Relaxed structures from a DFT study of SiMe3(NMe2) adsorbed on fluorinated rutile TiO2(110), with 5.2 terminal F and 5.2 bridging F per nm²

They can include metastable forms and reference structures, such as a clean host or a free molecule. Learned potentials proposed many of the starting structures, and made any amorphous part.

A slab (C5F12H27NO72SiTi36), relaxed in r2SCAN+rVV10 with the first 54 atoms held:
154
Lattice="10.9719 0 0 3.3121 10.4601 0 0 0 32" pbc="T T F"
H 0.694 0.504 5
H 3.074 2.247 5
H 5.455 3.991 5
H 7.835 5.734 5
H 10.216 7.477 5
H 12.597 9.221 5
H 6.2 1.511 5.433
O 2.484 1.582 5.391
O 4.865 3.325 5.391
H 8.581 3.255 5.433
H 10.962 4.998 5.433
O 7.245 5.068 5.391
H 2.371 6.741 5.433
O 9.626 6.812 5.391
H 4.751 8.485 5.433
O 12.007 8.555 5.391
H 7.132 10.228 5.433
O 3.415 10.299 5.391
O 6.676 0.872 6.001
O 9.057 2.615 6.001
O 11.438 4.358 6.001
O 2.846 6.102 6.001
O 5.227 7.845 6.001
O 7.608 9.588 6.001
Ti 0 0 7.27
Ti 5.486 0 7.27
O 9.032 0.152 7.27
O 4.321 1.591 7.27
Ti 2.381 1.743 7.27
Ti 7.867 1.743 7.27
O 11.413 1.895 7.27
O 6.701 3.335 7.27
Ti 4.761 3.487 7.27
Ti 10.247 3.487 7.27
O 2.821 3.639 7.27
O 9.082 5.078 7.27
Ti 1.656 5.23 7.27
Ti 7.142 5.23 7.27
O 5.202 5.382 7.27
O 11.463 6.821 7.27
Ti 4.037 6.973 7.27
Ti 9.523 6.973 7.27
O 7.583 7.125 7.27
O 2.871 8.565 7.27
Ti 6.417 8.717 7.27
Ti 11.903 8.717 7.27
O 9.963 8.869 7.27
O 5.252 10.308 7.27
O 6.676 0.872 8.538
O 9.057 2.615 8.538
O 11.438 4.358 8.538
O 2.846 6.102 8.538
O 5.227 7.845 8.538
O 7.608 9.588 8.538
O 2.401 1.733 9.29
O 4.781 3.477 9.289
O 7.162 5.219 9.29
O 9.542 6.963 9.289
O 11.924 8.707 9.289
O 3.332 10.45 9.289
O 8.621 0.725 10.534
Ti 6.693 0.865 10.483
O 4.761 1.002 10.544
O 11.003 2.469 10.533
Ti 9.076 2.609 10.482
O 7.143 2.745 10.546
O 2.412 4.213 10.534
Ti 11.457 4.352 10.483
O 9.524 4.489 10.545
O 4.792 5.956 10.534
Ti 2.865 6.096 10.485
O 11.905 6.232 10.545
O 7.173 7.699 10.534
Ti 5.246 7.839 10.485
O 3.313 7.976 10.546
O 9.553 9.441 10.533
Ti 7.626 9.581 10.485
O 5.693 9.719 10.546
Ti 1.235 0.884 10.571
Ti 3.616 2.627 10.569
Ti 5.997 4.371 10.572
Ti 8.378 6.113 10.569
Ti 10.759 7.857 10.571
Ti 13.139 9.601 10.57
O 2.394 1.742 11.829
O 4.776 3.482 11.827
O 7.157 5.228 11.828
O 9.539 6.968 11.829
O 11.918 8.711 11.826
O 3.328 10.457 11.828
O 6.688 0.858 12.518
O 9.079 2.608 12.518
O 11.458 4.351 12.523
O 2.864 6.092 12.524
O 5.243 7.835 12.523
O 7.624 9.578 12.522
Ti 5.459 0.048 13.709
Ti 7.836 1.795 13.693
Ti 10.224 3.534 13.7
Ti 12.601 5.284 13.707
Ti 4.01 7.024 13.708
Ti 6.389 8.768 13.705
O 9.03 0.171 13.792
O 4.353 1.554 13.774
O 11.41 1.917 13.814
O 6.743 3.303 13.763
O 2.822 3.657 13.822
O 9.12 5.043 13.79
O 5.198 5.399 13.81
O 11.499 6.789 13.789
O 7.579 7.142 13.803
O 2.905 8.531 13.782
O 9.958 8.887 13.801
O 5.285 10.273 13.778
Ti 10.951 0.041 13.887
Ti 2.368 1.78 13.888
Ti 4.745 3.526 13.888
Ti 7.123 5.271 13.889
Ti 9.501 7.017 13.885
Ti 11.884 8.761 13.889
F 6.693 0.871 15.02
F 9.061 2.597 15.021
F 11.457 4.358 15.036
F 2.859 6.101 15.032
F 5.241 7.841 15.026
F 7.62 9.583 15.025
F 4.845 3.417 15.648
F 2.421 1.693 15.657
F 7.182 5.185 15.657
F 9.556 6.94 15.656
F 11.937 8.706 15.654
F 3.345 10.428 15.656
H 10.951 2.279 16.697
H 9.396 4.534 16.689
H 2.679 4.025 16.849
H 11.646 6.668 17.058
C 10.978 2.461 17.779
C 9.533 4.41 17.771
C 2.766 4.164 17.927
H 0.958 2.078 18.144
H 8.736 3.743 18.119
N 10.827 3.86 18.084
H 3.59 4.863 18.099
C 11.868 6.6 18.123
H 10.161 1.875 18.217
H 9.403 5.393 18.221
H 12.764 7.198 18.308
H 3.059 3.204 18.354
Si 12.171 4.846 18.658
H 11.044 7.076 18.658
C 12.225 4.73 20.528
H 1.401 3.699 20.857
H 2.081 5.33 20.915
H 11.301 5.101 20.975

A slab (C5F12H27NO72SiTi36), relaxed in r2SCAN+rVV10 with the first 54 atoms held:
154
Lattice="10.9719 0 0 3.3121 10.4601 0 0 0 32" pbc="T T F"
H 0.694 0.504 5
H 3.074 2.247 5
H 5.455 3.991 5
H 7.835 5.734 5
H 10.216 7.477 5
H 12.597 9.221 5
H 6.2 1.511 5.433
O 2.484 1.582 5.391
O 4.865 3.325 5.391
H 8.581 3.255 5.433
H 10.962 4.998 5.433
O 7.245 5.068 5.391
H 2.371 6.741 5.433
O 9.626 6.812 5.391
H 4.751 8.485 5.433
O 12.007 8.555 5.391
H 7.132 10.228 5.433
O 3.415 10.299 5.391
O 6.676 0.872 6.001
O 9.057 2.615 6.001
O 11.438 4.358 6.001
O 2.846 6.102 6.001
O 5.227 7.845 6.001
O 7.608 9.588 6.001
Ti 0 0 7.27
Ti 5.486 0 7.27
O 9.032 0.152 7.27
O 4.321 1.591 7.27
Ti 2.381 1.743 7.27
Ti 7.867 1.743 7.27
O 11.413 1.895 7.27
O 6.701 3.335 7.27
Ti 4.761 3.487 7.27
Ti 10.247 3.487 7.27
O 2.821 3.639 7.27
O 9.082 5.078 7.27
Ti 1.656 5.23 7.27
Ti 7.142 5.23 7.27
O 5.202 5.382 7.27
O 11.463 6.821 7.27
Ti 4.037 6.973 7.27
Ti 9.523 6.973 7.27
O 7.583 7.125 7.27
O 2.871 8.565 7.27
Ti 6.417 8.717 7.27
Ti 11.903 8.717 7.27
O 9.963 8.869 7.27
O 5.252 10.308 7.27
O 6.676 0.872 8.538
O 9.057 2.615 8.538
O 11.438 4.358 8.538
O 2.846 6.102 8.538
O 5.227 7.845 8.538
O 7.608 9.588 8.538
O 2.404 1.735 9.289
O 4.784 3.478 9.289
O 7.164 5.221 9.289
O 9.546 6.965 9.289
O 11.926 8.708 9.288
O 3.335 10.451 9.289
O 8.621 0.723 10.534
Ti 6.682 0.857 10.485
O 4.761 0.999 10.547
O 11.001 2.466 10.534
Ti 9.063 2.599 10.486
O 7.141 2.743 10.547
O 2.409 4.208 10.533
Ti 11.443 4.342 10.486
O 9.521 4.486 10.546
O 4.79 5.953 10.535
Ti 2.851 6.085 10.484
O 11.901 6.229 10.546
O 7.171 7.696 10.532
Ti 5.233 7.83 10.485
O 3.311 7.972 10.548
O 9.552 9.44 10.534
Ti 7.614 9.572 10.484
O 5.692 9.716 10.545
Ti 1.162 0.828 10.572
Ti 3.543 2.571 10.571
Ti 5.923 4.315 10.573
Ti 8.304 6.058 10.571
Ti 10.685 7.802 10.572
Ti 13.066 9.545 10.572
O 2.399 1.732 11.832
O 4.777 3.479 11.829
O 7.161 5.223 11.83
O 9.537 6.968 11.831
O 11.919 8.71 11.828
O 3.331 10.453 11.83
O 6.698 0.858 12.523
O 9.075 2.598 12.524
O 11.456 4.341 12.523
O 2.86 6.081 12.518
O 5.253 7.834 12.52
O 7.627 9.571 12.524
Ti 7.927 1.672 13.712
Ti 10.307 3.414 13.706
Ti 1.715 5.159 13.71
Ti 4.098 6.898 13.691
Ti 6.475 8.651 13.711
Ti 8.861 10.386 13.701
O 9.033 0.164 13.788
O 4.36 1.554 13.817
O 11.412 1.907 13.784
O 6.738 3.293 13.807
O 2.818 3.65 13.78
O 9.119 5.039 13.8
O 5.207 5.399 13.77
O 11.501 6.78 13.798
O 7.582 7.141 13.804
O 2.911 8.527 13.79
O 9.966 8.881 13.791
O 5.294 10.267 13.818
Ti 2.431 1.688 13.89
Ti 4.813 3.426 13.89
Ti 7.193 5.168 13.893
Ti 9.575 6.909 13.888
Ti 11.959 8.651 13.89
Ti 3.36 10.398 13.892
F 6.7 0.852 15.031
F 9.077 2.601 15.027
F 11.455 4.342 15.026
F 2.87 6.087 15.02
F 5.223 7.818 15.025
F 7.642 9.582 15.039
F 10.973 0.008 15.661
F 2.37 1.765 15.66
F 4.749 3.546 15.651
F 7.14 5.237 15.661
F 9.536 6.98 15.659
F 11.925 8.718 15.656
H 7.185 7.562 16.602
H 5.556 9.803 16.636
H 4.714 1.274 16.81
H 9.931 9.058 17.104
C 7.124 7.705 17.689
C 5.678 9.656 17.718
C 4.803 1.325 17.895
H 6.265 7.117 18.033
H 4.87 8.991 18.04
N 6.964 9.091 18.037
H 5.693 1.919 18.122
H 8.038 7.294 18.112
H 2.237 0.172 18.184
C 9.889 9.287 18.17
H 3.938 1.878 18.263
H 10.715 9.968 18.389
Si 8.284 10.092 18.646
H 10.08 8.358 18.711
C 8.119 10.197 20.509
H 3.846 0.167 20.797
H 5.597 0.373 20.918
H 8.204 9.212 20.971

A slab (C5F12H27NO72SiTi36), relaxed in r2SCAN+rVV10 with the first 54 atoms held:
154
Lattice="10.9719 0 0 3.3121 10.4601 0 0 0 32" pbc="T T F"
H 0.694 0.504 5
H 3.074 2.247 5
H 5.455 3.991 5
H 7.835 5.734 5
H 10.216 7.477 5
H 12.597 9.221 5
H 6.2 1.511 5.433
O 2.484 1.582 5.391
O 4.865 3.325 5.391
H 8.581 3.255 5.433
H 10.962 4.998 5.433
O 7.245 5.068 5.391
H 2.371 6.741 5.433
O 9.626 6.812 5.391
H 4.751 8.485 5.433
O 12.007 8.555 5.391
H 7.132 10.228 5.433
O 3.415 10.299 5.391
O 6.676 0.872 6.001
O 9.057 2.615 6.001
O 11.438 4.358 6.001
O 2.846 6.102 6.001
O 5.227 7.845 6.001
O 7.608 9.588 6.001
Ti 0 0 7.27
Ti 5.486 0 7.27
O 9.032 0.152 7.27
O 4.321 1.591 7.27
Ti 2.381 1.743 7.27
Ti 7.867 1.743 7.27
O 11.413 1.895 7.27
O 6.701 3.335 7.27
Ti 4.761 3.487 7.27
Ti 10.247 3.487 7.27
O 2.821 3.639 7.27
O 9.082 5.078 7.27
Ti 1.656 5.23 7.27
Ti 7.142 5.23 7.27
O 5.202 5.382 7.27
O 11.463 6.821 7.27
Ti 4.037 6.973 7.27
Ti 9.523 6.973 7.27
O 7.583 7.125 7.27
O 2.871 8.565 7.27
Ti 6.417 8.717 7.27
Ti 11.903 8.717 7.27
O 9.963 8.869 7.27
O 5.252 10.308 7.27
O 6.676 0.872 8.538
O 9.057 2.615 8.538
O 11.438 4.358 8.538
O 2.846 6.102 8.538
O 5.227 7.845 8.538
O 7.608 9.588 8.538
O 2.403 1.734 9.289
O 4.784 3.478 9.288
O 7.165 5.222 9.289
O 9.546 6.964 9.289
O 11.925 8.708 9.289
O 3.335 10.451 9.289
O 8.62 0.722 10.534
Ti 6.683 0.857 10.486
O 4.761 1 10.546
O 11 2.465 10.534
Ti 9.064 2.6 10.486
O 7.141 2.743 10.547
O 2.409 4.209 10.535
Ti 11.444 4.344 10.484
O 9.521 4.486 10.546
O 4.79 5.952 10.532
Ti 2.854 6.087 10.484
O 11.902 6.229 10.548
O 7.171 7.696 10.535
Ti 5.233 7.83 10.485
O 3.31 7.972 10.545
O 9.553 9.44 10.533
Ti 7.615 9.574 10.484
O 5.692 9.716 10.548
Ti 1.162 0.828 10.572
Ti 3.542 2.571 10.572
Ti 5.924 4.315 10.569
Ti 8.304 6.058 10.576
Ti 10.685 7.801 10.569
Ti 13.066 9.545 10.573
O 2.397 1.737 11.828
O 4.777 3.481 11.831
O 7.157 5.221 11.831
O 9.539 6.966 11.829
O 11.923 8.706 11.832
O 3.328 10.45 11.83
O 6.697 0.857 12.523
O 9.078 2.6 12.524
O 11.455 4.341 12.523
O 2.868 6.087 12.524
O 5.24 7.824 12.52
O 7.634 9.577 12.518
Ti 7.928 1.671 13.706
Ti 10.307 3.415 13.712
Ti 1.719 5.154 13.7
Ti 4.092 6.906 13.713
Ti 6.481 8.643 13.691
Ti 8.858 10.39 13.71
O 9.034 0.166 13.782
O 4.361 1.551 13.798
O 11.413 1.908 13.788
O 6.741 3.297 13.8
O 2.822 3.65 13.79
O 9.123 5.04 13.806
O 5.2 5.396 13.805
O 11.499 6.782 13.816
O 7.578 7.136 13.771
O 2.911 8.522 13.82
O 9.966 8.884 13.78
O 5.289 10.269 13.791
Ti 2.436 1.677 13.891
Ti 4.818 3.424 13.886
Ti 7.196 5.169 13.893
Ti 9.575 6.913 13.89
Ti 11.951 8.659 13.889
Ti 3.367 10.402 13.892
F 6.698 0.858 15.025
F 9.076 2.599 15.027
F 11.461 4.339 15.03
F 2.851 6.075 15.039
F 5.266 7.849 15.026
F 7.626 9.569 15.019
F 0.004 0.015 15.66
F 2.385 1.738 15.656
F 4.765 3.484 15.658
F 7.152 5.243 15.662
F 9.486 7.012 15.652
F 11.898 8.746 15.658
H 4.902 5.866 16.581
H 3.238 8.135 16.622
H 11.677 6.352 16.815
H 2.683 3.754 17.12
C 4.823 6.02 17.666
C 3.4 7.991 17.699
C 11.613 6.312 17.903
N 3.558 6.599 18.033
H 5.649 6.681 17.95
H 4.298 8.559 17.965
H 4.961 5.045 18.13
C 2.488 3.871 18.187
H 10.775 5.657 18.156
H 11.36 7.316 18.246
H 13.509 8.422 18.206
H 1.593 3.288 18.42
H 3.323 3.414 18.723
Si 2.207 5.647 18.653
C 2.163 5.85 20.514
H 13.017 6.899 20.794
H 12.293 5.293 20.933
H 3.079 5.476 20.976

A slab (C5F12H27NO72SiTi36), relaxed in r2SCAN+rVV10 with the first 54 atoms held:
154
Lattice="10.9719 0 0 3.3121 10.4601 0 0 0 32" pbc="T T F"
H 0.694 0.504 5
H 3.074 2.247 5
H 5.455 3.991 5
H 7.835 5.734 5
H 10.216 7.477 5
H 12.597 9.221 5
H 6.2 1.511 5.433
O 2.484 1.582 5.391
O 4.865 3.325 5.391
H 8.581 3.255 5.433
H 10.962 4.998 5.433
O 7.245 5.068 5.391
H 2.371 6.741 5.433
O 9.626 6.812 5.391
H 4.751 8.485 5.433
O 12.007 8.555 5.391
H 7.132 10.228 5.433
O 3.415 10.299 5.391
O 6.676 0.872 6.001
O 9.057 2.615 6.001
O 11.438 4.358 6.001
O 2.846 6.102 6.001
O 5.227 7.845 6.001
O 7.608 9.588 6.001
Ti 0 0 7.27
Ti 5.486 0 7.27
O 9.032 0.152 7.27
O 4.321 1.591 7.27
Ti 2.381 1.743 7.27
Ti 7.867 1.743 7.27
O 11.413 1.895 7.27
O 6.701 3.335 7.27
Ti 4.761 3.487 7.27
Ti 10.247 3.487 7.27
O 2.821 3.639 7.27
O 9.082 5.078 7.27
Ti 1.656 5.23 7.27
Ti 7.142 5.23 7.27
O 5.202 5.382 7.27
O 11.463 6.821 7.27
Ti 4.037 6.973 7.27
Ti 9.523 6.973 7.27
O 7.583 7.125 7.27
O 2.871 8.565 7.27
Ti 6.417 8.717 7.27
Ti 11.903 8.717 7.27
O 9.963 8.869 7.27
O 5.252 10.308 7.27
O 6.676 0.872 8.538
O 9.057 2.615 8.538
O 11.438 4.358 8.538
O 2.846 6.102 8.538
O 5.227 7.845 8.538
O 7.608 9.588 8.538
O 2.403 1.734 9.288
O 4.784 3.478 9.288
O 7.165 5.222 9.289
O 9.546 6.964 9.289
O 11.925 8.708 9.289
O 3.335 10.451 9.289
O 8.62 0.722 10.534
Ti 6.681 0.856 10.487
O 4.761 1 10.546
O 11 2.465 10.534
Ti 9.063 2.599 10.486
O 7.141 2.743 10.547
O 2.409 4.209 10.534
Ti 11.443 4.342 10.485
O 9.521 4.486 10.547
O 4.79 5.952 10.532
Ti 2.852 6.086 10.484
O 11.902 6.229 10.548
O 7.171 7.696 10.535
Ti 5.231 7.829 10.485
O 3.31 7.972 10.545
O 9.553 9.44 10.533
Ti 7.614 9.572 10.484
O 5.692 9.716 10.548
Ti 1.162 0.827 10.572
Ti 3.542 2.571 10.572
Ti 5.924 4.315 10.57
Ti 8.304 6.058 10.575
Ti 10.685 7.801 10.569
Ti 13.066 9.545 10.573
O 2.397 1.737 11.828
O 4.777 3.482 11.831
O 7.158 5.221 11.831
O 9.54 6.966 11.829
O 11.923 8.706 11.832
O 3.328 10.45 11.83
O 6.697 0.857 12.523
O 9.078 2.599 12.524
O 11.455 4.34 12.523
O 2.867 6.086 12.524
O 5.24 7.824 12.52
O 7.634 9.576 12.518
Ti 7.928 1.671 13.706
Ti 10.307 3.415 13.712
Ti 1.718 5.154 13.701
Ti 4.091 6.905 13.711
Ti 6.481 8.643 13.691
Ti 8.858 10.389 13.71
O 9.034 0.166 13.784
O 4.361 1.551 13.798
O 11.413 1.907 13.788
O 6.74 3.296 13.8
O 2.822 3.649 13.79
O 9.123 5.039 13.807
O 5.2 5.396 13.804
O 11.499 6.781 13.816
O 7.578 7.135 13.771
O 2.91 8.521 13.819
O 9.966 8.884 13.781
O 5.289 10.268 13.79
Ti 2.435 1.677 13.89
Ti 4.816 3.424 13.888
Ti 7.194 5.169 13.893
Ti 9.574 6.912 13.89
Ti 11.95 8.658 13.89
Ti 3.366 10.402 13.892
F 6.698 0.858 15.026
F 9.075 2.599 15.027
F 11.461 4.338 15.031
F 2.853 6.075 15.039
F 5.265 7.848 15.025
F 7.626 9.569 15.02
F 0.006 0.011 15.661
F 2.385 1.736 15.656
F 4.764 3.486 15.659
F 7.151 5.244 15.662
F 9.484 7.013 15.651
F 11.899 8.742 15.66
H 4.916 5.899 16.599
H 3.267 8.129 16.637
H 11.664 6.34 16.809
H 2.673 3.725 17.13
C 4.804 6.004 17.686
C 3.38 7.971 17.718
C 11.589 6.283 17.895
N 3.531 6.575 18.039
H 5.625 6.646 18.025
H 4.261 8.54 18.032
H 4.922 5.009 18.111
H 10.754 5.617 18.129
C 2.468 3.845 18.194
H 13.464 8.389 18.192
H 11.322 7.28 18.251
H 1.571 3.262 18.419
H 3.297 3.39 18.741
Si 2.18 5.622 18.653
C 2.126 5.828 20.514
H 12.977 6.877 20.792
H 12.253 5.272 20.928
H 3.04 5.456 20.982

A slab (C5F12H27NO72SiTi36), relaxed in r2SCAN+rVV10 with the first 54 atoms held:
154
Lattice="10.9719 0 0 3.3121 10.4601 0 0 0 32" pbc="T T F"
H 0.694 0.504 5
H 3.074 2.247 5
H 5.455 3.991 5
H 7.835 5.734 5
H 10.216 7.477 5
H 12.597 9.221 5
H 6.2 1.511 5.433
O 2.484 1.582 5.391
O 4.865 3.325 5.391
H 8.581 3.255 5.433
H 10.962 4.998 5.433
O 7.245 5.068 5.391
H 2.371 6.741 5.433
O 9.626 6.812 5.391
H 4.751 8.485 5.433
O 12.007 8.555 5.391
H 7.132 10.228 5.433
O 3.415 10.299 5.391
O 6.676 0.872 6.001
O 9.057 2.615 6.001
O 11.438 4.358 6.001
O 2.846 6.102 6.001
O 5.227 7.845 6.001
O 7.608 9.588 6.001
Ti 0 0 7.27
Ti 5.486 0 7.27
O 9.032 0.152 7.27
O 4.321 1.591 7.27
Ti 2.381 1.743 7.27
Ti 7.867 1.743 7.27
O 11.413 1.895 7.27
O 6.701 3.335 7.27
Ti 4.761 3.487 7.27
Ti 10.247 3.487 7.27
O 2.821 3.639 7.27
O 9.082 5.078 7.27
Ti 1.656 5.23 7.27
Ti 7.142 5.23 7.27
O 5.202 5.382 7.27
O 11.463 6.821 7.27
Ti 4.037 6.973 7.27
Ti 9.523 6.973 7.27
O 7.583 7.125 7.27
O 2.871 8.565 7.27
Ti 6.417 8.717 7.27
Ti 11.903 8.717 7.27
O 9.963 8.869 7.27
O 5.252 10.308 7.27
O 6.676 0.872 8.538
O 9.057 2.615 8.538
O 11.438 4.358 8.538
O 2.846 6.102 8.538
O 5.227 7.845 8.538
O 7.608 9.588 8.538
O 2.382 1.726 9.296
O 4.779 3.48 9.298
O 7.176 5.233 9.296
O 9.542 6.966 9.318
O 11.92 8.707 9.306
O 3.335 10.455 9.318
Ti 6.017 4.384 10.443
Ti 6.673 0.876 10.479
O 4.752 1.013 10.53
Ti 3.505 2.551 10.485
Ti 9.074 2.594 10.474
O 7.133 2.753 10.538
O 2.416 4.204 10.532
Ti 11.442 4.355 10.479
O 4.796 5.947 10.533
Ti 2.862 6.083 10.479
Ti 5.236 7.838 10.477
Ti 10.711 7.826 10.532
Ti 7.621 9.575 10.479
O 8.616 0.723 10.551
Ti 1.138 0.809 10.617
O 11.001 2.462 10.553
O 9.519 4.493 10.56
O 11.901 6.231 10.555
O 7.176 7.698 10.553
O 3.309 7.976 10.556
O 9.552 9.442 10.551
Ti 13.072 9.552 10.598
O 5.688 9.722 10.558
Ti 8.363 6.103 10.685
O 4.782 3.482 11.819
O 7.141 5.216 11.845
O 11.921 8.706 11.844
O 2.428 1.752 11.855
O 9.542 6.966 11.861
O 3.321 10.45 11.858
O 6.653 0.88 12.529
O 9.043 2.623 12.526
O 11.465 4.332 12.531
O 2.872 6.082 12.527
O 5.248 7.831 12.529
O 7.621 9.619 12.532
Ti 4.79 3.59 13.57
Ti 7.867 1.736 13.717
Ti 10.232 3.505 13.702
Ti 1.676 5.218 13.734
Ti 4.034 6.996 13.708
Ti 6.421 8.741 13.718
Ti 8.91 10.317 13.727
O 9.008 0.171 13.802
O 11.377 1.919 13.813
O 9.1 5.035 13.834
O 11.503 6.756 13.809
O 7.578 7.154 13.832
O 2.916 8.53 13.809
O 9.964 8.865 13.793
O 5.279 10.292 13.829
F 4.39 1.594 13.878
Ti 2.249 1.753 13.884
O 6.672 3.295 13.883
O 2.883 3.655 13.855
O 5.171 5.383 13.855
Ti 9.534 6.919 13.946
Ti 11.956 8.672 13.89
Ti 7.155 5.248 13.953
Ti 14.251 10.444 13.956
F 6.698 0.833 15.034
F 9.056 2.608 15.037
F 11.456 4.328 15.04
F 2.863 6.106 15.048
F 5.236 7.832 15.04
F 7.635 9.622 15.038
F 2.399 1.791 15.645
F 10.969 0.002 15.718
F 7.119 5.239 15.725
F 9.561 6.99 15.709
F 11.905 8.696 15.658
H 4.461 3.333 16.12
H 6.17 3.037 16.58
O 4.819 1.503 16.942
C 5.128 2.865 16.868
H 5.459 9.661 16.922
H 7.186 7.844 16.979
H 10.285 9.597 17.233
H 4.931 3.4 17.804
C 7.541 8.262 17.931
C 5.852 9.993 17.891
H 2.375 0.608 17.953
H 8.609 8.069 17.999
N 7.256 9.674 18.021
H 7.551 0.571 18.068
C 10.131 10.22 18.115
Si 5.11 0.472 18.2
H 7.033 7.708 18.732
H 5.26 9.494 18.67
H 10.368 9.619 18.996
C 4.847 1.416 19.787
H 3.848 1.857 19.834
H 5.574 2.224 19.905
H 4.957 0.75 20.645

A slab (C5F12H27NO72SiTi36), relaxed in r2SCAN+rVV10 with the first 54 atoms held:
154
Lattice="10.9719 0 0 3.3121 10.4601 0 0 0 32" pbc="T T F"
H 0.694 0.504 5
H 3.074 2.247 5
H 5.455 3.991 5
H 7.835 5.734 5
H 10.216 7.477 5
H 12.597 9.221 5
H 6.2 1.511 5.433
O 2.484 1.582 5.391
O 4.865 3.325 5.391
H 8.581 3.255 5.433
H 10.962 4.998 5.433
O 7.245 5.068 5.391
H 2.371 6.741 5.433
O 9.626 6.812 5.391
H 4.751 8.485 5.433
O 12.007 8.555 5.391
H 7.132 10.228 5.433
O 3.415 10.299 5.391
O 6.676 0.872 6.001
O 9.057 2.615 6.001
O 11.438 4.358 6.001
O 2.846 6.102 6.001
O 5.227 7.845 6.001
O 7.608 9.588 6.001
Ti 0 0 7.27
Ti 5.486 0 7.27
O 9.032 0.152 7.27
O 4.321 1.591 7.27
Ti 2.381 1.743 7.27
Ti 7.867 1.743 7.27
O 11.413 1.895 7.27
O 6.701 3.335 7.27
Ti 4.761 3.487 7.27
Ti 10.247 3.487 7.27
O 2.821 3.639 7.27
O 9.082 5.078 7.27
Ti 1.656 5.23 7.27
Ti 7.142 5.23 7.27
O 5.202 5.382 7.27
O 11.463 6.821 7.27
Ti 4.037 6.973 7.27
Ti 9.523 6.973 7.27
O 7.583 7.125 7.27
O 2.871 8.565 7.27
Ti 6.417 8.717 7.27
Ti 11.903 8.717 7.27
O 9.963 8.869 7.27
O 5.252 10.308 7.27
O 6.676 0.872 8.538
O 9.057 2.615 8.538
O 11.438 4.358 8.538
O 2.846 6.102 8.538
O 5.227 7.845 8.538
O 7.608 9.588 8.538
O 2.403 1.734 9.294
O 4.783 3.478 9.295
O 7.164 5.221 9.294
O 9.545 6.964 9.294
O 11.925 8.708 9.295
O 3.335 10.451 9.294
O 8.621 0.723 10.537
Ti 6.683 0.858 10.475
O 4.761 1 10.549
O 11.001 2.466 10.537
Ti 9.064 2.6 10.479
O 7.141 2.744 10.549
O 2.409 4.209 10.536
Ti 11.444 4.344 10.479
O 4.79 5.952 10.536
Ti 2.852 6.087 10.476
O 11.901 6.23 10.549
O 7.171 7.697 10.536
Ti 5.233 7.831 10.472
O 3.31 7.973 10.549
O 9.553 9.44 10.536
Ti 7.615 9.574 10.471
O 5.692 9.717 10.548
Ti 1.164 0.829 10.569
Ti 3.547 2.575 10.57
Ti 5.925 4.317 10.578
O 9.521 4.487 10.55
Ti 8.305 6.06 10.568
Ti 10.689 7.805 10.571
Ti 13.067 9.546 10.576
O 2.4 1.734 11.837
O 4.778 3.479 11.836
O 7.159 5.224 11.836
O 9.538 6.969 11.836
O 11.92 8.71 11.835
O 3.331 10.452 11.836
O 6.698 0.858 12.527
O 9.074 2.598 12.527
O 11.457 4.343 12.525
O 2.863 6.084 12.523
O 5.247 7.831 12.519
O 7.63 9.576 12.522
Ti 7.925 1.679 13.711
Ti 10.305 3.418 13.705
Ti 1.711 5.163 13.708
Ti 4.091 6.903 13.698
Ti 6.471 8.652 13.686
Ti 8.86 10.394 13.698
O 9.032 0.165 13.796
O 4.36 1.554 13.82
O 11.411 1.907 13.786
O 6.738 3.295 13.81
O 2.821 3.652 13.787
O 9.118 5.039 13.801
O 5.205 5.399 13.783
O 11.501 6.782 13.802
O 7.582 7.141 13.799
O 2.912 8.527 13.799
O 9.966 8.883 13.8
O 5.293 10.268 13.815
Ti 2.429 1.691 13.877
Ti 4.81 3.432 13.893
Ti 7.191 5.172 13.888
Ti 9.575 6.911 13.876
Ti 11.955 8.657 13.894
Ti 3.358 10.402 13.887
F 6.695 0.855 15.038
F 9.077 2.602 15.032
F 11.455 4.343 15.029
F 2.869 6.089 15.028
F 5.241 7.828 15.029
F 7.631 9.575 15.039
F 0.007 0.007 15.663
F 2.369 1.758 15.656
F 4.756 3.53 15.661
F 7.142 5.243 15.664
F 9.526 6.977 15.656
F 11.926 8.716 15.664
H 7.391 7.525 16.609
H 5.576 9.967 16.584
H 4.605 1.279 16.824
H 9.806 9.103 16.949
C 7.027 7.642 17.638
C 5.58 9.624 17.627
H 6.086 7.096 17.717
H 4.769 8.902 17.736
C 4.674 1.281 17.912
N 6.846 9.03 17.971
C 9.779 9.242 18.03
H 2.072 0.045 18.239
H 5.545 1.886 18.178
H 3.788 1.794 18.288
H 7.782 7.184 18.279
H 10.617 9.894 18.291
H 9.965 8.268 18.486
Si 8.198 10.029 18.587
C 8.033 10.003 20.45
H 8.113 8.989 20.845
H 7.077 10.421 20.772
H 5.517 0.143 20.898
